Relaxed structures from a DFT study of the reaction O-AlMeCl* + H2O → O-AlCl(OH)* + CH4 (co-reactant's ligand exchange; following O-H* + AlMe2Cl → O-AlMeCl* + CH4; the grafted Al is bonded to one O and one OH of the surface) on amorphous InGaZnO4 with 6.9 OH per nm²

They can include metastable forms and reference structures, such as a clean host or a free molecule. Learned potentials proposed many of the starting structures, and made any amorphous part.

A slab (AlCClGa12H18In12O56Zn12), relaxed in r2SCAN+rVV10 with the first 49 atoms held:
113
Lattice="10.829 0 0 0.3179 10.7511 0 0 0 27.5" pbc="T T F"
H 6.159 1.301 6.038
H 9.985 6.903 6
O 6.706 1.677 6.732
H 1.831 8.44 6.737
O 10.09 6.826 6.95
O 8.868 9.608 7.05
H 6.772 5.285 7.134
O 2.513 8.651 7.381
H 3.297 10.146 7.561
Zn 3.717 7.121 7.902
Zn 6.086 3.032 8.03
O 6.423 4.947 7.963
O 2.601 5.678 8.016
In 7.698 0.346 8.124
Zn 0.766 6.134 8.088
Ga 9.493 8.29 8.071
O 3.888 10.652 8.162
O 5.386 7.717 8.442
O 4.489 2.702 9.114
O 0.259 7.92 9.051
O 1.716 3.176 9.243
Zn 1.709 9.127 9.236
Ga 4.83 9.322 9.173
O 7.258 2.042 9.269
In 2.622 1.39 9.402
H 9.552 5.044 9.396
O 10.501 5.272 9.447
O 6.345 10.305 9.376
O 8.415 7.617 9.45
In 3.377 4.463 9.578
In 6.727 6.307 9.645
O 9.246 10.389 9.787
O 0.994 0.127 9.881
O 3.435 8.629 10.243
In 5.629 1.426 10.6
O 8.09 4.944 10.619
O 4.987 5.459 10.582
Ga 10.218 0.599 10.681
O 9.913 2.411 10.734
Zn 8.079 2.971 10.749
In 10.23 7.105 10.838
In 7.68 9.351 10.783
In 0.573 3.853 10.89
O 3.678 0.929 11.12
O 2.184 5.177 11.183
Zn 4.381 7.154 11.381
O 6.287 7.765 11.385
O 6.467 2.804 11.964
Zn 2.419 8.977 11.968
O 0.56 8.52 11.854
O 6.583 0.079 11.987
O 1.533 2.347 12.236
O 10.403 5.525 12.197
Zn 5.693 4.582 12.291
O 9.984 0.349 12.526
Ga 8.684 4.959 12.462
O 8.758 8.305 12.455
Ga 2.918 1.214 12.847
O 3.319 7.36 12.902
Ga 7.097 7.542 13.056
Ga 10.264 9.333 13.068
O 7.18 5.726 13.21
O 8.877 3.317 13.264
In 2.297 5.448 13.26
O 3.006 10.157 13.316
In 6.583 1.309 13.6
In 10.737 2.199 13.557
O 4.242 4.633 13.618
O 4.428 1.659 13.877
O 6.052 8.455 14.224
Zn 4.142 8.623 14.166
O 0.99 4.088 14.54
Ga 4.7 3.269 14.727
O 1.259 6.694 14.667
O 1.508 1.306 14.761
O 10.756 9.547 14.81
O 6.549 3.006 14.947
Zn 1.831 10.172 14.99
O 7.415 0.09 15.107
Ga 8.373 3.438 15.144
H 1.821 7.335 15.156
O 9.656 2.121 15.417
O 9.169 5.094 15.449
Zn 9.245 0.291 15.737
Ga 0.261 5.472 15.688
O 2.873 8.655 15.672
Ga 6.91 9.289 15.654
O 8.305 8.159 16.005
In 1.546 2.707 16.236
O 3.68 3.292 16.296
Zn 10.323 8.589 16.516
H 3.389 8.854 16.467
Ga 8.59 6.457 16.583
H 3.638 4.166 16.704
O 5.519 9.395 16.815
O 10.397 6.759 16.968
O 1.323 4.655 17.088
H 7.135 2.677 17.209
O 7.927 3.226 17.28
H 5.423 10.24 17.263
O 10.357 10.302 17.355
H 10.084 2.448 17.468
H 7.606 4.114 17.612
O 7.344 5.699 17.663
Cl 2.403 0.425 17.755
O 0.118 2.201 17.838
H 0.928 4.756 17.96
H 6.857 6.301 18.23
Al 0.222 0.491 18.408
C 0.092 0.167 20.316
H 0.679 9.889 20.567
H 9.903 0.326 20.683
H 0.753 0.822 20.889

A slab (AlCClGa12H18In12O56Zn12), relaxed in r2SCAN+rVV10 with the first 49 atoms held:
113
Lattice="10.829 0 0 0.3179 10.7511 0 0 0 27.5" pbc="T T F"
H 6.159 1.301 6.038
H 9.985 6.903 6
O 6.706 1.677 6.732
H 1.831 8.44 6.737
O 10.09 6.826 6.95
O 8.868 9.608 7.05
H 6.772 5.285 7.134
O 2.513 8.651 7.381
H 3.297 10.146 7.561
Zn 3.717 7.121 7.902
Zn 6.086 3.032 8.03
O 6.423 4.947 7.963
O 2.601 5.678 8.016
In 7.698 0.346 8.124
Zn 0.766 6.134 8.088
Ga 9.493 8.29 8.071
O 3.888 10.652 8.162
O 5.386 7.717 8.442
O 4.489 2.702 9.114
O 0.259 7.92 9.051
O 1.716 3.176 9.243
Zn 1.709 9.127 9.236
Ga 4.83 9.322 9.173
O 7.258 2.042 9.269
In 2.622 1.39 9.402
H 9.552 5.044 9.396
O 10.501 5.272 9.447
O 6.345 10.305 9.376
O 8.415 7.617 9.45
In 3.377 4.463 9.578
In 6.727 6.307 9.645
O 9.246 10.389 9.787
O 0.994 0.127 9.881
O 3.435 8.629 10.243
In 5.629 1.426 10.6
O 8.09 4.944 10.619
O 4.987 5.459 10.582
Ga 10.218 0.599 10.681
O 9.913 2.411 10.734
Zn 8.079 2.971 10.749
In 10.23 7.105 10.838
In 7.68 9.351 10.783
In 0.573 3.853 10.89
O 3.678 0.929 11.12
O 2.184 5.177 11.183
Zn 4.381 7.154 11.381
O 6.287 7.765 11.385
O 6.467 2.804 11.964
Zn 2.419 8.977 11.968
O 0.551 8.538 11.839
O 6.557 0.07 11.986
O 10.426 5.544 12.198
O 1.527 2.351 12.27
Zn 5.686 4.574 12.287
Ga 8.7 5.001 12.422
O 9.977 0.363 12.531
O 8.744 8.299 12.454
Ga 2.911 1.212 12.829
O 3.298 7.362 12.891
Ga 7.082 7.534 13.065
Ga 10.249 9.341 13.054
O 8.921 3.351 13.196
O 7.194 5.712 13.212
In 2.28 5.44 13.266
O 2.959 10.176 13.331
In 6.512 1.256 13.629
In 10.74 2.199 13.618
O 4.238 4.642 13.617
O 4.391 1.678 13.896
O 5.998 8.388 14.237
Zn 4.092 8.612 14.184
O 0.961 4.057 14.568
Ga 4.697 3.292 14.741
O 1.274 6.647 14.697
O 10.706 9.532 14.8
O 1.409 1.308 14.863
O 6.54 3.001 14.954
Ga 8.312 3.495 14.972
Zn 1.779 10.176 15.018
O 7.642 10.724 15.073
H 1.815 7.31 15.178
O 9.432 2.091 15.415
O 9.128 5.018 15.571
Zn 9.12 0.223 15.712
O 2.829 8.669 15.685
Ga 6.841 9.186 15.697
Ga 0.27 5.434 15.75
O 8.22 8.053 16.08
In 1.614 2.726 16.32
O 3.716 3.309 16.322
Zn 10.266 8.561 16.494
H 3.365 8.866 16.469
Ga 8.595 6.381 16.744
H 3.741 4.143 16.807
O 5.412 9.368 16.799
H 10.066 2.215 16.867
O 10.414 6.758 16.941
O 1.299 4.638 17.164
H 5.393 10.186 17.304
O 10.265 10.272 17.325
O 10.732 2.18 17.616
Cl 2.308 0.5 17.833
H 0.742 4.699 17.977
O 7.66 5.599 18.065
Al 0.066 0.547 18.355
H 7.101 6.205 18.558
H 10.133 3.556 18.822
H 9.352 4.875 18.987
O 10.22 4.469 19.136
C 10.693 0.43 20.277
H 9.65 0.563 20.578
H 0.504 10.211 20.664
H 0.452 1.195 20.791

A slab (AlCClGa12H18In12O56Zn12), relaxed in r2SCAN+rVV10 with the first 49 atoms held:
113
Lattice="10.829 0 0 0.3179 10.7511 0 0 0 27.5" pbc="T T F"
H 6.159 1.301 6.038
H 9.985 6.903 6
O 6.706 1.677 6.732
H 1.831 8.44 6.737
O 10.09 6.826 6.95
O 8.868 9.608 7.05
H 6.772 5.285 7.134
O 2.513 8.651 7.381
H 3.297 10.146 7.561
Zn 3.717 7.121 7.902
Zn 6.086 3.032 8.03
O 6.423 4.947 7.963
O 2.601 5.678 8.016
In 7.698 0.346 8.124
Zn 0.766 6.134 8.088
Ga 9.493 8.29 8.071
O 3.888 10.652 8.162
O 5.386 7.717 8.442
O 4.489 2.702 9.114
O 0.259 7.92 9.051
O 1.716 3.176 9.243
Zn 1.709 9.127 9.236
Ga 4.83 9.322 9.173
O 7.258 2.042 9.269
In 2.622 1.39 9.402
H 9.552 5.044 9.396
O 10.501 5.272 9.447
O 6.345 10.305 9.376
O 8.415 7.617 9.45
In 3.377 4.463 9.578
In 6.727 6.307 9.645
O 9.246 10.389 9.787
O 0.994 0.127 9.881
O 3.435 8.629 10.243
In 5.629 1.426 10.6
O 8.09 4.944 10.619
O 4.987 5.459 10.582
Ga 10.218 0.599 10.681
O 9.913 2.411 10.734
Zn 8.079 2.971 10.749
In 10.23 7.105 10.838
In 7.68 9.351 10.783
In 0.573 3.853 10.89
O 3.678 0.929 11.12
O 2.184 5.177 11.183
Zn 4.381 7.154 11.381
O 6.287 7.765 11.385
O 6.467 2.804 11.964
Zn 2.419 8.977 11.968
O 0.558 8.529 11.843
O 6.566 0.075 11.975
O 10.428 5.544 12.201
O 1.524 2.356 12.262
Zn 5.688 4.579 12.287
Ga 8.694 5.014 12.422
O 8.753 8.301 12.442
O 9.98 0.355 12.532
Ga 2.902 1.21 12.827
O 3.286 7.351 12.887
Ga 10.252 9.331 13.049
Ga 7.085 7.566 13.091
O 8.923 3.351 13.173
O 7.194 5.734 13.217
In 2.265 5.452 13.266
O 2.976 10.169 13.323
In 6.473 1.229 13.63
In 10.733 2.19 13.595
O 4.23 4.651 13.621
O 4.373 1.688 13.896
O 6.009 8.484 14.214
Zn 4.111 8.583 14.179
O 0.965 4.051 14.584
Ga 4.705 3.301 14.734
O 1.213 6.65 14.696
O 1.43 1.295 14.82
O 10.721 9.546 14.798
O 6.536 2.984 14.948
Ga 8.303 3.463 14.941
Zn 1.815 10.167 15.007
O 7.59 10.746 15.102
H 1.779 7.306 15.167
O 9.438 2.071 15.391
O 9.14 4.973 15.541
Zn 9.108 0.204 15.635
O 2.792 8.608 15.641
Ga 0.229 5.427 15.749
O 8.279 8.035 15.827
Ga 6.843 9.189 15.784
In 1.64 2.725 16.259
O 3.735 3.271 16.329
Zn 10.239 8.509 16.414
H 3.361 8.757 16.416
Ga 8.488 6.373 16.601
H 10.113 2.233 16.846
H 3.791 4.088 16.84
O 5.308 9.009 16.759
O 10.31 6.708 16.98
O 1.35 4.66 17.135
O 10.18 10.243 17.334
O 10.812 2.169 17.558
O 7.12 5.743 17.565
H 5.42 9.366 17.643
Cl 2.275 0.339 17.785
H 6.512 6.453 17.798
O 7.588 10.046 17.927
H 8.578 10.104 17.916
H 6.971 0.207 18.005
H 0.925 4.726 17.997
Al 0.072 0.532 18.299
C 10.644 0.419 20.218
H 9.6 0.592 20.499
H 0.405 10.186 20.607
H 0.42 1.155 20.754

A slab (AlCClGa12H18In12O56Zn12), relaxed in r2SCAN+rVV10 with the first 49 atoms held:
113
Lattice="10.829 0 0 0.3179 10.7511 0 0 0 27.5" pbc="T T F"
H 6.159 1.301 6.038
H 9.985 6.903 6
O 6.706 1.677 6.732
H 1.832 8.44 6.737
O 10.09 6.826 6.95
O 8.868 9.608 7.05
H 6.772 5.285 7.134
O 2.513 8.651 7.381
H 3.297 10.146 7.561
Zn 3.717 7.121 7.902
Zn 6.086 3.032 8.03
O 6.423 4.947 7.963
O 2.601 5.678 8.016
In 7.698 0.346 8.124
Zn 0.766 6.134 8.088
Ga 9.493 8.29 8.071
O 3.888 10.652 8.162
O 5.386 7.717 8.442
O 4.489 2.702 9.114
O 0.259 7.92 9.051
O 1.716 3.176 9.243
Zn 1.709 9.127 9.236
Ga 4.83 9.322 9.173
O 7.258 2.042 9.269
In 2.622 1.39 9.402
H 9.552 5.044 9.396
O 10.501 5.272 9.447
O 8.415 7.617 9.45
O 6.345 10.305 9.376
In 3.377 4.463 9.578
In 6.727 6.307 9.645
O 9.246 10.39 9.787
O 0.994 0.127 9.881
O 3.435 8.628 10.243
In 5.629 1.426 10.6
O 8.09 4.944 10.619
O 4.987 5.459 10.582
Ga 10.218 0.599 10.681
O 9.913 2.411 10.734
Zn 8.079 2.971 10.749
In 10.23 7.105 10.838
In 7.68 9.351 10.783
In 0.573 3.853 10.89
O 3.678 0.929 11.12
O 2.184 5.177 11.183
Zn 4.381 7.154 11.381
O 6.286 7.765 11.385
O 6.467 2.804 11.964
Zn 2.419 8.978 11.968
O 0.561 8.52 11.854
O 6.584 0.079 11.987
O 1.535 2.347 12.232
O 10.402 5.524 12.196
Zn 5.692 4.582 12.292
O 9.984 0.348 12.527
Ga 8.683 4.96 12.462
O 8.759 8.305 12.456
Ga 2.918 1.214 12.849
O 3.319 7.359 12.902
Ga 7.097 7.542 13.056
Ga 10.265 9.333 13.069
O 7.179 5.727 13.21
O 8.874 3.316 13.262
In 2.299 5.447 13.26
O 3.007 10.156 13.316
In 6.585 1.311 13.599
In 10.737 2.2 13.551
O 4.242 4.631 13.621
O 4.431 1.659 13.877
O 6.052 8.458 14.223
Zn 4.142 8.624 14.164
O 0.988 4.088 14.536
Ga 4.699 3.266 14.731
O 1.257 6.695 14.664
O 1.513 1.306 14.756
O 10.758 9.549 14.811
O 6.55 3.007 14.95
Zn 1.833 10.173 14.991
O 7.417 0.093 15.107
Ga 8.375 3.436 15.142
H 1.819 7.335 15.153
O 9.665 2.123 15.413
O 9.168 5.095 15.444
Zn 9.248 0.294 15.734
Ga 0.258 5.472 15.683
O 2.875 8.655 15.672
Ga 6.911 9.292 15.653
O 8.303 8.158 16
In 1.531 2.702 16.236
O 3.67 3.286 16.294
Zn 10.321 8.591 16.516
H 3.392 8.854 16.466
Ga 8.589 6.457 16.579
H 3.628 4.16 16.705
O 5.523 9.398 16.818
O 10.395 6.759 16.965
O 1.315 4.653 17.085
H 7.16 2.665 17.225
O 7.944 3.226 17.282
H 5.427 10.245 17.261
O 10.349 10.303 17.357
H 10.074 2.469 17.514
H 7.617 4.113 17.611
O 7.346 5.694 17.66
Cl 2.391 0.424 17.751
O 0.114 2.202 17.854
H 0.921 4.759 17.957
H 6.864 6.292 18.236
Al 0.212 0.488 18.413
C 0.084 0.161 20.321
H 0.637 9.874 20.57
H 9.903 0.354 20.693
H 0.768 0.794 20.891

A slab (AlClGa12H14In12O56Zn12), relaxed in r2SCAN+rVV10 with the first 49 atoms held:
108
Lattice="10.829 0 0 0.3179 10.7511 0 0 0 27.5" pbc="T T F"
H 6.159 1.301 6.038
H 9.985 6.903 6
O 6.706 1.677 6.732
H 1.831 8.44 6.737
O 10.09 6.826 6.95
O 8.868 9.608 7.05
H 6.772 5.285 7.134
O 2.513 8.651 7.381
H 3.297 10.146 7.561
Zn 3.717 7.121 7.902
Zn 6.086 3.032 8.03
O 6.423 4.947 7.963
O 2.601 5.678 8.016
In 7.698 0.346 8.124
Zn 0.766 6.134 8.088
Ga 9.493 8.29 8.071
O 3.888 10.652 8.162
O 5.386 7.717 8.442
O 4.489 2.702 9.114
O 0.259 7.92 9.051
O 1.716 3.176 9.243
Zn 1.709 9.127 9.236
Ga 4.83 9.322 9.173
O 7.258 2.042 9.269
In 2.622 1.39 9.402
H 9.552 5.044 9.396
O 10.501 5.272 9.447
O 6.345 10.305 9.376
O 8.415 7.617 9.45
In 3.377 4.463 9.578
In 6.727 6.307 9.645
O 9.246 10.389 9.787
O 0.994 0.127 9.881
O 3.435 8.629 10.243
In 5.629 1.426 10.6
O 8.09 4.944 10.619
O 4.987 5.459 10.582
Ga 10.218 0.599 10.681
O 9.913 2.411 10.734
Zn 8.079 2.971 10.749
In 10.23 7.105 10.838
In 7.68 9.351 10.783
In 0.573 3.853 10.89
O 3.678 0.929 11.12
O 2.184 5.177 11.183
Zn 4.381 7.154 11.381
O 6.287 7.765 11.385
O 6.467 2.804 11.964
Zn 2.419 8.977 11.968
O 0.555 8.531 11.843
O 6.561 0.07 11.983
O 10.428 5.543 12.201
O 1.529 2.356 12.266
Zn 5.686 4.577 12.285
Ga 8.701 4.997 12.423
O 8.75 8.299 12.448
O 9.984 0.356 12.532
Ga 2.912 1.214 12.837
O 3.294 7.356 12.892
Ga 7.09 7.537 13.065
Ga 10.256 9.333 13.062
O 8.925 3.338 13.181
O 7.196 5.715 13.211
In 2.274 5.447 13.27
O 2.975 10.17 13.327
In 6.517 1.262 13.619
In 10.743 2.189 13.608
O 4.237 4.647 13.617
O 4.398 1.686 13.893
O 6.003 8.42 14.214
Zn 4.099 8.605 14.178
O 0.974 4.065 14.581
Ga 4.719 3.3 14.735
O 1.244 6.661 14.705
O 1.45 1.305 14.827
O 10.728 9.528 14.804
O 6.554 3 14.944
Ga 8.324 3.479 14.961
Zn 1.792 10.17 15.01
O 7.342 0.012 15.077
H 1.798 7.314 15.187
O 9.467 2.101 15.416
O 9.144 5.016 15.514
Zn 9.148 0.233 15.713
Ga 0.241 5.444 15.748
O 2.844 8.663 15.685
Ga 6.871 9.208 15.664
O 8.29 8.089 15.927
In 1.655 2.736 16.273
O 3.749 3.29 16.324
Zn 10.26 8.546 16.505
H 3.372 8.855 16.476
Ga 8.507 6.392 16.622
H 3.825 4.101 16.842
O 5.492 9.305 16.836
H 10.129 2.272 16.922
O 10.327 6.719 16.983
O 1.359 4.676 17.13
O 10.312 10.279 17.314
H 5.49 10.091 17.388
O 10.846 2.204 17.608
O 7.138 5.719 17.554
Cl 2.365 0.468 17.818
H 0.936 4.743 17.993
H 6.605 6.414 17.952
Al 0.141 0.555 18.305
O 10.739 0.342 19.97
H 0.489 0.686 20.646

A slab (AlClGa12H14In12O56Zn12), relaxed in r2SCAN+rVV10 with the first 49 atoms held:
108
Lattice="10.829 0 0 0.3179 10.7511 0 0 0 27.5" pbc="T T F"
H 6.159 1.301 6.038
H 9.985 6.903 6
O 6.706 1.677 6.732
H 1.831 8.44 6.737
O 10.09 6.826 6.95
O 8.868 9.608 7.05
H 6.772 5.285 7.134
O 2.513 8.651 7.381
H 3.297 10.146 7.561
Zn 3.717 7.121 7.902
Zn 6.086 3.032 8.03
O 6.423 4.947 7.963
O 2.601 5.678 8.016
In 7.698 0.346 8.124
Zn 0.766 6.134 8.088
Ga 9.493 8.29 8.071
O 3.888 10.652 8.162
O 5.386 7.717 8.442
O 4.489 2.702 9.114
O 0.259 7.92 9.051
O 1.716 3.176 9.243
Zn 1.709 9.127 9.236
Ga 4.83 9.322 9.173
O 7.258 2.042 9.269
In 2.622 1.39 9.402
H 9.552 5.044 9.396
O 10.501 5.272 9.447
O 6.345 10.305 9.376
O 8.415 7.617 9.45
In 3.377 4.463 9.578
In 6.727 6.307 9.645
O 9.246 10.389 9.787
O 0.994 0.127 9.881
O 3.435 8.629 10.243
In 5.629 1.426 10.6
O 8.09 4.944 10.619
O 4.987 5.459 10.582
Ga 10.218 0.599 10.681
O 9.913 2.411 10.734
Zn 8.079 2.971 10.749
In 10.23 7.105 10.838
In 7.68 9.351 10.783
In 0.573 3.853 10.89
O 3.678 0.929 11.12
O 2.184 5.177 11.183
Zn 4.381 7.154 11.381
O 6.287 7.765 11.385
O 6.467 2.804 11.964
Zn 2.419 8.977 11.968
O 0.559 8.52 11.865
O 6.584 0.086 11.977
O 10.408 5.53 12.202
O 1.537 2.35 12.253
Zn 5.677 4.582 12.297
Ga 8.682 4.983 12.438
O 8.762 8.303 12.412
O 9.979 0.347 12.523
Ga 2.927 1.218 12.839
O 3.296 7.35 12.899
Ga 7.117 7.559 13.09
Ga 10.239 9.327 13.068
O 8.894 3.299 13.183
O 7.179 5.729 13.204
In 2.278 5.453 13.274
O 3.001 10.166 13.306
In 10.73 2.158 13.547
In 6.528 1.289 13.602
O 4.233 4.628 13.638
O 4.414 1.683 13.894
O 6.003 8.554 14.139
Zn 4.116 8.604 14.173
O 0.943 4.1 14.538
O 1.227 6.664 14.716
O 1.492 1.281 14.785
Ga 4.707 3.286 14.77
O 10.736 9.591 14.797
Zn 1.79 10.147 14.926
O 6.562 2.996 14.984
Ga 8.356 3.426 14.987
O 7.394 0.105 15.094
H 1.771 7.343 15.18
O 9.088 5.029 15.444
O 9.656 2.184 15.468
O 8.352 8.032 15.45
O 2.83 8.66 15.634
Ga 6.976 9.244 15.57
Ga 10.977 5.469 15.7
Zn 9.182 0.37 15.798
In 1.469 2.747 16.175
O 3.615 3.246 16.294
Ga 8.411 6.462 16.431
Zn 10.244 8.547 16.402
H 3.128 8.749 16.551
H 3.777 3.968 16.912
O 10.213 6.744 16.929
O 5.851 9.049 16.971
O 1.015 4.551 17.162
O 6.935 6.058 17.347
O 10.128 10.221 17.351
H 6.429 6.868 17.503
H 5.892 9.742 17.635
O 0.993 1.571 17.898
H 0.57 4.714 18
Al 0.151 0.05 18.488
Cl 1.988 9.25 18.619
H 1.068 2.099 18.703
O 10.483 0.685 19.997
H 10.255 0.158 20.759

A slab (AlClGa12H14In12O56Zn12), relaxed in r2SCAN+rVV10 with the first 49 atoms held:
108
Lattice="10.829 0 0 0.3179 10.7511 0 0 0 27.5" pbc="T T F"
H 6.159 1.301 6.038
H 9.985 6.903 6
O 6.706 1.677 6.732
H 1.832 8.44 6.737
O 10.09 6.826 6.95
O 8.868 9.608 7.05
H 6.772 5.285 7.134
O 2.513 8.651 7.381
H 3.297 10.146 7.561
Zn 3.717 7.121 7.902
Zn 6.086 3.032 8.03
O 6.423 4.947 7.963
O 2.601 5.678 8.016
In 7.698 0.346 8.124
Zn 0.766 6.134 8.088
Ga 9.493 8.29 8.071
O 3.888 10.652 8.162
O 5.386 7.717 8.442
O 4.489 2.702 9.114
O 0.259 7.92 9.051
O 1.716 3.176 9.243
Zn 1.709 9.127 9.236
Ga 4.83 9.322 9.173
O 7.258 2.042 9.269
In 2.622 1.39 9.402
H 9.552 5.044 9.396
O 10.501 5.272 9.447
O 8.415 7.617 9.45
O 6.345 10.305 9.376
In 3.377 4.463 9.578
In 6.727 6.307 9.645
O 9.246 10.39 9.787
O 0.994 0.127 9.881
O 3.435 8.628 10.243
In 5.629 1.426 10.6
O 8.09 4.944 10.619
O 4.987 5.459 10.582
Ga 10.218 0.599 10.681
O 9.913 2.411 10.734
Zn 8.079 2.971 10.749
In 10.23 7.105 10.838
In 7.68 9.351 10.783
In 0.573 3.853 10.89
O 3.678 0.929 11.12
O 2.184 5.177 11.183
Zn 4.381 7.154 11.381
O 6.286 7.765 11.385
O 6.467 2.804 11.964
Zn 2.419 8.978 11.968
O 0.551 8.528 11.865
O 6.576 0.08 11.978
O 10.407 5.529 12.196
O 1.536 2.344 12.255
Zn 5.677 4.578 12.295
Ga 8.685 4.979 12.44
O 8.749 8.297 12.447
O 9.979 0.349 12.526
Ga 2.931 1.215 12.842
O 3.315 7.364 12.905
Ga 7.089 7.541 13.065
Ga 10.236 9.331 13.079
O 8.895 3.301 13.194
O 7.177 5.718 13.2
In 2.294 5.46 13.271
O 3.001 10.165 13.312
In 6.554 1.299 13.6
In 10.731 2.162 13.556
O 4.243 4.633 13.64
O 4.427 1.686 13.885
O 6.034 8.487 14.192
Zn 4.133 8.625 14.198
O 0.956 4.101 14.526
O 1.228 6.675 14.684
O 1.475 1.268 14.794
Ga 4.721 3.284 14.766
O 10.707 9.562 14.818
Zn 1.768 10.131 14.931
O 7.444 0.09 15.049
O 6.576 3.005 14.984
Ga 8.369 3.462 15.005
H 1.767 7.35 15.161
O 9.098 5.091 15.413
O 9.663 2.213 15.487
O 2.808 8.641 15.63
Ga 6.912 9.308 15.622
Ga 0.17 5.485 15.682
Zn 9.202 0.383 15.809
O 8.271 8.13 15.903
In 1.483 2.752 16.168
O 3.63 3.246 16.288
Zn 10.23 8.582 16.507
H 3.154 8.772 16.524
Ga 8.466 6.43 16.574
O 5.501 9.464 16.741
H 3.773 3.983 16.892
O 10.283 6.743 16.952
O 1.056 4.569 17.138
H 5.529 10.215 17.34
O 10.218 10.294 17.37
O 7.13 5.699 17.511
O 1.072 1.62 17.927
H 6.589 6.366 17.945
H 0.627 4.758 17.979
Al 0.231 0.107 18.521
H 1.154 2.165 18.719
Cl 2.058 9.3 18.656
O 10.555 0.737 20.03
H 10.338 0.209 20.795

A slab (AlClGa12H14In12O56Zn12), relaxed in r2SCAN+rVV10 with the first 49 atoms held:
108
Lattice="10.829 0 0 0.3179 10.7511 0 0 0 27.5" pbc="T T F"
H 6.159 1.301 6.038
H 9.985 6.903 6
O 6.706 1.677 6.732
H 1.831 8.44 6.737
O 10.09 6.826 6.95
O 8.868 9.608 7.05
H 6.772 5.285 7.134
O 2.513 8.651 7.381
H 3.297 10.146 7.561
Zn 3.717 7.121 7.902
Zn 6.086 3.032 8.03
O 6.423 4.947 7.963
O 2.601 5.678 8.016
In 7.698 0.346 8.124
Zn 0.766 6.134 8.088
Ga 9.493 8.29 8.071
O 3.888 10.652 8.162
O 5.386 7.717 8.442
O 4.489 2.702 9.114
O 0.259 7.92 9.051
O 1.716 3.176 9.243
Zn 1.709 9.127 9.236
Ga 4.83 9.322 9.173
O 7.258 2.042 9.269
In 2.622 1.39 9.402
H 9.552 5.044 9.396
O 10.501 5.272 9.447
O 6.345 10.305 9.376
O 8.415 7.617 9.45
In 3.377 4.463 9.578
In 6.727 6.307 9.645
O 9.246 10.389 9.787
O 0.994 0.127 9.881
O 3.435 8.629 10.243
In 5.629 1.426 10.6
O 8.09 4.944 10.619
O 4.987 5.459 10.582
Ga 10.218 0.599 10.681
O 9.913 2.411 10.734
Zn 8.079 2.971 10.749
In 10.23 7.105 10.838
In 7.68 9.351 10.783
In 0.573 3.853 10.89
O 3.678 0.929 11.12
O 2.184 5.177 11.183
Zn 4.381 7.154 11.381
O 6.287 7.765 11.385
O 6.467 2.804 11.964
Zn 2.419 8.977 11.968
O 0.573 8.49 11.911
O 6.619 0.115 11.961
O 10.398 5.52 12.206
O 1.537 2.372 12.264
Zn 5.679 4.595 12.294
O 8.788 8.309 12.35
Ga 8.664 4.987 12.434
O 10.013 0.327 12.538
Ga 2.925 1.238 12.82
O 3.281 7.349 12.892
Ga 10.232 9.301 13.096
O 8.876 3.296 13.191
O 7.149 5.718 13.183
Ga 7.157 7.577 13.175
In 2.28 5.451 13.263
O 2.948 10.201 13.293
In 10.709 2.165 13.529
In 6.514 1.311 13.582
O 4.225 4.625 13.64
O 4.397 1.682 13.903
O 5.91 8.722 14.006
Zn 4.064 8.638 14.134
O 0.917 4.123 14.527
O 1.283 6.65 14.74
O 1.447 1.301 14.802
Ga 4.684 3.286 14.776
O 10.694 9.577 14.864
Zn 1.745 10.172 14.875
O 7.404 0.114 15.043
O 6.544 2.998 15.006
Ga 8.342 3.43 14.993
O 8.111 7.862 14.969
H 1.803 7.359 15.18
O 9.078 5.032 15.45
Ga 6.958 9.256 15.431
O 9.664 2.208 15.489
O 2.807 8.698 15.62
Ga 10.947 5.501 15.66
Zn 9.166 0.379 15.758
In 1.389 2.775 16.165
Ga 8.386 6.564 16.249
O 3.554 3.273 16.288
H 3.081 8.829 16.534
Zn 10.614 8.666 16.668
O 10.159 6.874 16.79
H 3.715 4.015 16.882
O 6.119 9.048 17.022
O 0.887 4.554 17.182
O 7.012 6.249 17.344
O 9.958 10.361 17.426
H 6.539 7.084 17.479
H 6.372 9.718 17.664
O 1.059 1.499 17.916
H 0.322 4.604 17.96
O 1.423 9.286 17.978
Al 0.488 10.742 18.414
H 1.406 1.917 18.713
H 1.755 8.699 18.661
Cl 10.815 0.233 20.516
